Relaxed crystal structures

Hg7Cd8TcTe8S8 (P1), relaxed in r2SCAN+rVV10:
{"group": "P1", "cell": {"a": 9.792, "b": 9.797, "c": 11.535, "alpha": 114.88, "beta": 75.4, "gamma": 107.83}, "sites": [["Tc", "1a", 0.6105, 0.6428, 0.885], ["Hg", "1a", 0.1228, 0.1241, 0.3729], ["Hg", "1a", 0.7438, 0.7446, 0.247], ["Hg", "1a", 0.2546, 0.2565, 0.7508], ["Hg", "1a", 0.8785, 0.8755, 0.6244], ["Hg", "1a", 0.3785, 0.3752, 0.1263], ["Hg", "1a", 0.9954, -0.0051, -0.0059], ["Hg", "1a", 0.501, 0.5032, 0.5084], ["Cd", "1a", 0.587, 0.038, 0.1749], ["Cd", "1a", 0.0856, 0.5352, 0.6727], ["Cd", "1a", 0.7119, 0.1578, 0.5465], ["Cd", "1a", 0.2077, 0.6592, 0.0497], ["Cd", "1a", 0.8362, 0.2844, 0.9218], ["Cd", "1a", 0.3358, 0.7833, 0.4224], ["Cd", "1a", 0.9623, 0.4083, 0.2961], ["Cd", "1a", 0.4608, 0.9125, 0.7965], ["Te", "1a", 0.4069, 0.252, 0.2924], ["Te", "1a", 0.8917, 0.7368, 0.7873], ["Te", "1a", 0.5403, 0.3829, 0.6733], ["Te", "1a", 0.0266, 0.8718, 0.1612], ["Te", "1a", 0.6552, 0.4995, 0.0257], ["Te", "1a", 0.159, 1.0013, 0.5383], ["Te", "1a", 0.7808, 0.622, 0.4107], ["Te", "1a", 0.278, 0.1234, 0.9131], ["S", "1a", 0.4558, 0.8253, 0.983], ["S", "1a", 0.9616, 0.3181, 0.4786], ["S", "1a", 0.586, 0.9426, 0.3541], ["S", "1a", 0.0869, 0.4438, 0.854], ["S", "1a", 0.7128, 0.0666, 0.728], ["S", "1a", 0.213, 0.567, 0.2286], ["S", "1a", 0.8368, 0.1927, 0.1027], ["S", "1a", 0.3359, 0.6933, 0.6049]]}

Hg8Cd7CrTe8S8 (P1), relaxed in r2SCAN+rVV10:
{"group": "P1", "cell": {"a": 9.753, "b": 9.739, "c": 11.563, "alpha": 115.07, "beta": 75.27, "gamma": 107.26}, "sites": [["Hg", "1a", 0.6246, 0.6255, 0.8753], ["Hg", "1a", 0.1351, 0.1103, 0.3634], ["Hg", "1a", 0.7481, 0.7502, 0.2455], ["Hg", "1a", 0.2558, 0.2392, 0.7416], ["Hg", "1a", 0.8755, 0.8644, 0.6194], ["Hg", "1a", 0.3841, 0.3545, 0.1156], ["Hg", "1a", 0.9943, -0.0081, -0.0047], ["Hg", "1a", 0.5092, 0.4798, 0.4866], ["Cr", "1a", 0.5958, 0.0141, 0.1617], ["Cd", "1a", 0.093, 0.5204, 0.6635], ["Cd", "1a", 0.7186, 0.1495, 0.5394], ["Cd", "1a", 0.2177, 0.6454, 0.0412], ["Cd", "1a", 0.8406, 0.2723, 0.9162], ["Cd", "1a", 0.3421, 0.7709, 0.4138], ["Cd", "1a", 0.9659, 0.3965, 0.2877], ["Cd", "1a", 0.4632, 0.8936, 0.7887], ["Te", "1a", 0.4231, 0.2189, 0.2716], ["Te", "1a", 0.9084, 0.7352, 0.7797], ["Te", "1a", 0.5373, 0.3674, 0.6602], ["Te", "1a", 0.0328, 0.86, 0.1529], ["Te", "1a", 0.6603, 0.4909, 0.0315], ["Te", "1a", 0.1585, 0.9851, 0.5305], ["Te", "1a", 0.7859, 0.6158, 0.4016], ["Te", "1a", 0.2783, 0.1076, 0.9047], ["S", "1a", 0.4631, 0.8205, 0.982], ["S", "1a", 0.9702, 0.3053, 0.4686], ["S", "1a", 0.5849, 0.9438, 0.3465], ["S", "1a", 0.0903, 0.4323, 0.8477], ["S", "1a", 0.7122, 0.0587, 0.7235], ["S", "1a", 0.2195, 0.551, 0.2206], ["S", "1a", 0.8267, 0.1817, 0.102], ["S", "1a", 0.3436, 0.675, 0.5924]]}

Hg8Cd7VTe8S8 (P1), relaxed in r2SCAN+rVV10:
{"group": "P1", "cell": {"a": 9.707, "b": 9.795, "c": 11.566, "alpha": 115.23, "beta": 75.87, "gamma": 107.24}, "sites": [["Hg", "1a", 0.6246, 0.6255, 0.8753], ["Hg", "1a", 0.1364, 0.1156, 0.364], ["Hg", "1a", 0.7499, 0.7449, 0.2447], ["Hg", "1a", 0.2587, 0.2404, 0.742], ["Hg", "1a", 0.879, 0.867, 0.6206], ["Hg", "1a", 0.3836, 0.3579, 0.1203], ["Hg", "1a", 0.9989, -0.0089, -0.0068], ["Hg", "1a", 0.5054, 0.4818, 0.4863], ["V", "1a", 0.6075, 0.0213, 0.1667], ["Cd", "1a", 0.0929, 0.5209, 0.6628], ["Cd", "1a", 0.7158, 0.1487, 0.5376], ["Cd", "1a", 0.2216, 0.6524, 0.0437], ["Cd", "1a", 0.845, 0.2777, 0.9099], ["Cd", "1a", 0.3366, 0.7687, 0.4179], ["Cd", "1a", 0.9641, 0.3976, 0.2865], ["Cd", "1a", 0.4668, 0.8988, 0.7939], ["Te", "1a", 0.4233, 0.22, 0.2718], ["Te", "1a", 0.9083, 0.7342, 0.7787], ["Te", "1a", 0.5383, 0.3686, 0.6582], ["Te", "1a", 0.0327, 0.8617, 0.1537], ["Te", "1a", 0.6594, 0.4887, 0.0295], ["Te", "1a", 0.1592, 0.9876, 0.5296], ["Te", "1a", 0.7849, 0.6153, 0.4037], ["Te", "1a", 0.2814, 0.1103, 0.9053], ["S", "1a", 0.4713, 0.827, 0.988], ["S", "1a", 0.9675, 0.3053, 0.4671], ["S", "1a", 0.581, 0.9339, 0.3439], ["S", "1a", 0.096, 0.4364, 0.8471], ["S", "1a", 0.7137, 0.0586, 0.7201], ["S", "1a", 0.2173, 0.5516, 0.2207], ["S", "1a", 0.8306, 0.1811, 0.0927], ["S", "1a", 0.3435, 0.6786, 0.5972]]}

Hg8Cd7TiTe8S8 (P1), relaxed in r2SCAN+rVV10:
{"group": "P1", "cell": {"a": 9.789, "b": 9.789, "c": 11.554, "alpha": 114.92, "beta": 75.35, "gamma": 107.67}, "sites": [["Hg", "1a", 0.6246, 0.6255, 0.8753], ["Hg", "1a", 0.1293, 0.1243, 0.3721], ["Hg", "1a", 0.75, 0.7512, 0.2515], ["Hg", "1a", 0.252, 0.2481, 0.7485], ["Hg", "1a", 0.8754, 0.8734, 0.6265], ["Hg", "1a", 0.3784, 0.3719, 0.1268], ["Hg", "1a", 1.0004, 0.0009, 0.0005], ["Hg", "1a", 0.4996, 0.4944, 0.4953], ["Ti", "1a", 0.5918, 0.0281, 0.1694], ["Cd", "1a", 0.0893, 0.5314, 0.6713], ["Cd", "1a", 0.7138, 0.1577, 0.5455], ["Cd", "1a", 0.2145, 0.6573, 0.0477], ["Cd", "1a", 0.8377, 0.2824, 0.922], ["Cd", "1a", 0.3381, 0.783, 0.4216], ["Cd", "1a", 0.962, 0.4067, 0.2958], ["Cd", "1a", 0.4627, 0.9071, 0.7974], ["Te", "1a", 0.4146, 0.2362, 0.2818], ["Te", "1a", 0.908, 0.7451, 0.7872], ["Te", "1a", 0.5332, 0.3724, 0.6616], ["Te", "1a", 0.0324, 0.87, 0.1607], ["Te", "1a", 0.658, 0.4972, 0.0369], ["Te", "1a", 0.1564, 0.9957, 0.5362], ["Te", "1a", 0.7821, 0.6218, 0.4117], ["Te", "1a", 0.2819, 0.1213, 0.9121], ["S", "1a", 0.4669, 0.8234, 0.9847], ["S", "1a", 0.9651, 0.3157, 0.4771], ["S", "1a", 0.5877, 0.9448, 0.3482], ["S", "1a", 0.0891, 0.4412, 0.8543], ["S", "1a", 0.7127, 0.0664, 0.7277], ["S", "1a", 0.214, 0.5637, 0.2284], ["S", "1a", 0.83, 0.1863, 0.1052], ["S", "1a", 0.3399, 0.6905, 0.6025]]}

Hg8Cd7TiTe8S8 (P1), relaxed in r2SCANh:
{"group": "P1", "cell": {"a": 9.821, "b": 9.826, "c": 11.606, "alpha": 114.94, "beta": 75.37, "gamma": 107.54}, "sites": [["Hg", "1a", 0.6246, 0.6255, 0.8753], ["Hg", "1a", 0.1289, 0.1246, 0.3729], ["Hg", "1a", 0.7502, 0.7506, 0.2511], ["Hg", "1a", 0.252, 0.2484, 0.7492], ["Hg", "1a", 0.876, 0.8734, 0.6256], ["Hg", "1a", 0.3781, 0.3726, 0.1266], ["Hg", "1a", 1.0006, 0.0006, 0.0001], ["Hg", "1a", 0.5002, 0.4958, 0.4968], ["Ti", "1a", 0.591, 0.0294, 0.1707], ["Cd", "1a", 0.0881, 0.5329, 0.6724], ["Cd", "1a", 0.7128, 0.1588, 0.5472], ["Cd", "1a", 0.2129, 0.6585, 0.0483], ["Cd", "1a", 0.8372, 0.2838, 0.9229], ["Cd", "1a", 0.3373, 0.7839, 0.4229], ["Cd", "1a", 0.9621, 0.4083, 0.2971], ["Cd", "1a", 0.462, 0.9083, 0.7981], ["Te", "1a", 0.4116, 0.2406, 0.2842], ["Te", "1a", 0.9064, 0.7467, 0.7878], ["Te", "1a", 0.532, 0.3734, 0.6626], ["Te", "1a", 0.0311, 0.872, 0.162], ["Te", "1a", 0.6568, 0.4983, 0.0374], ["Te", "1a", 0.1559, 0.9973, 0.5372], ["Te", "1a", 0.7813, 0.6226, 0.4122], ["Te", "1a", 0.2811, 0.1225, 0.913], ["S", "1a", 0.4654, 0.8216, 0.9835], ["S", "1a", 0.9644, 0.3161, 0.4782], ["S", "1a", 0.5879, 0.9439, 0.3507], ["S", "1a", 0.0888, 0.4415, 0.8545], ["S", "1a", 0.713, 0.0664, 0.7286], ["S", "1a", 0.214, 0.5649, 0.2288], ["S", "1a", 0.8327, 0.1884, 0.1052], ["S", "1a", 0.3393, 0.6909, 0.6035]]}

Hg7Cd8ReTe8S8 (P1), relaxed in r2SCAN+rVV10:
{"group": "P1", "cell": {"a": 9.865, "b": 9.589, "c": 11.533, "alpha": 115.19, "beta": 74.06, "gamma": 107.15}, "sites": [["Re", "1a", 0.6024, 0.6847, 0.919], ["Hg", "1a", 0.1455, 0.1227, 0.3666], ["Hg", "1a", 0.7512, 0.7639, 0.2737], ["Hg", "1a", 0.2729, 0.2706, 0.7449], ["Hg", "1a", 0.8746, 0.8741, 0.6315], ["Hg", "1a", 0.3857, 0.3759, 0.1421], ["Hg", "1a", 1.0213, 0.0196, -0.012], ["Hg", "1a", 0.486, 0.4674, 0.4955], ["Cd", "1a", 0.6464, -0.032, 0.1297], ["Cd", "1a", 0.0731, 0.5337, 0.6723], ["Cd", "1a", 0.7133, 0.1726, 0.5543], ["Cd", "1a", 0.1754, 0.6351, 0.0484], ["Cd", "1a", 0.8232, 0.2849, 0.9225], ["Cd", "1a", 0.3382, 0.7867, 0.417], ["Cd", "1a", 0.9682, 0.4107, 0.2989], ["Cd", "1a", 0.4538, 0.8937, 0.7676], ["Te", "1a", 0.4334, 0.2156, 0.2698], ["Te", "1a", 0.8775, 0.7474, 0.8112], ["Te", "1a", 0.5564, 0.4216, 0.6951], ["Te", "1a", 0.0234, 0.8804, 0.1614], ["Te", "1a", 0.6553, 0.5296, 0.0379], ["Te", "1a", 0.1552, 1.005, 0.5478], ["Te", "1a", 0.7741, 0.6177, 0.4223], ["Te", "1a", 0.2996, 0.1374, 0.9096], ["S", "1a", 0.4124, 0.7915, 0.9537], ["S", "1a", 0.9678, 0.3134, 0.4753], ["S", "1a", 0.5845, 0.9586, 0.3681], ["S", "1a", 0.0737, 0.4317, 0.8464], ["S", "1a", 0.7041, 0.0673, 0.7308], ["S", "1a", 0.2148, 0.5666, 0.2272], ["S", "1a", 0.8469, 0.2096, 0.104], ["S", "1a", 0.3255, 0.6737, 0.5886]]}

Hg7Cd8ReTe8S8 (P1), relaxed in r2SCAN+rVV10:
{"group": "P1", "cell": {"a": 9.629, "b": 9.87, "c": 11.407, "alpha": 115.44, "beta": 75.24, "gamma": 106.23}, "sites": [["Re", "1a", 0.5697, 0.6521, 0.9075], ["Hg", "1a", 0.0933, 0.1037, 0.3487], ["Hg", "1a", 0.7787, 0.7659, 0.2298], ["Hg", "1a", 0.238, 0.244, 0.7247], ["Hg", "1a", 0.8721, 0.8625, 0.6252], ["Hg", "1a", 0.3812, 0.3639, 0.1471], ["Hg", "1a", 1.0044, -0.0184, -0.0197], ["Hg", "1a", 0.4994, 0.5205, 0.517], ["Cd", "1a", 0.6128, 0.066, 0.1875], ["Cd", "1a", 0.0784, 0.544, 0.6761], ["Cd", "1a", 0.7133, 0.1746, 0.5519], ["Cd", "1a", 0.2761, 0.5896, 0.0086], ["Cd", "1a", 0.8326, 0.2897, 0.9204], ["Cd", "1a", 0.3473, 0.7881, 0.4176], ["Cd", "1a", 0.9656, 0.4174, 0.2965], ["Cd", "1a", 0.4623, 0.9372, 0.7889], ["Te", "1a", 0.3975, 0.2465, 0.3175], ["Te", "1a", 0.8571, 0.7252, 0.7958], ["Te", "1a", 0.529, 0.4022, 0.6927], ["Te", "1a", 0.0649, 0.8448, 0.1284], ["Te", "1a", 0.639, 0.509, 0.0279], ["Te", "1a", 0.1457, 0.9876, 0.5224], ["Te", "1a", 0.7724, 0.6248, 0.4003], ["Te", "1a", 0.2748, 0.1456, 0.9142], ["S", "1a", 0.4924, 0.8755, 0.9813], ["S", "1a", 0.961, 0.3226, 0.4768], ["S", "1a", 0.5986, 0.9512, 0.3561], ["S", "1a", 0.0771, 0.4445, 0.8511], ["S", "1a", 0.7179, 0.0746, 0.7235], ["S", "1a", 0.2165, 0.5656, 0.2367], ["S", "1a", 0.8526, 0.2017, 0.0986], ["S", "1a", 0.3277, 0.7082, 0.6123]]}
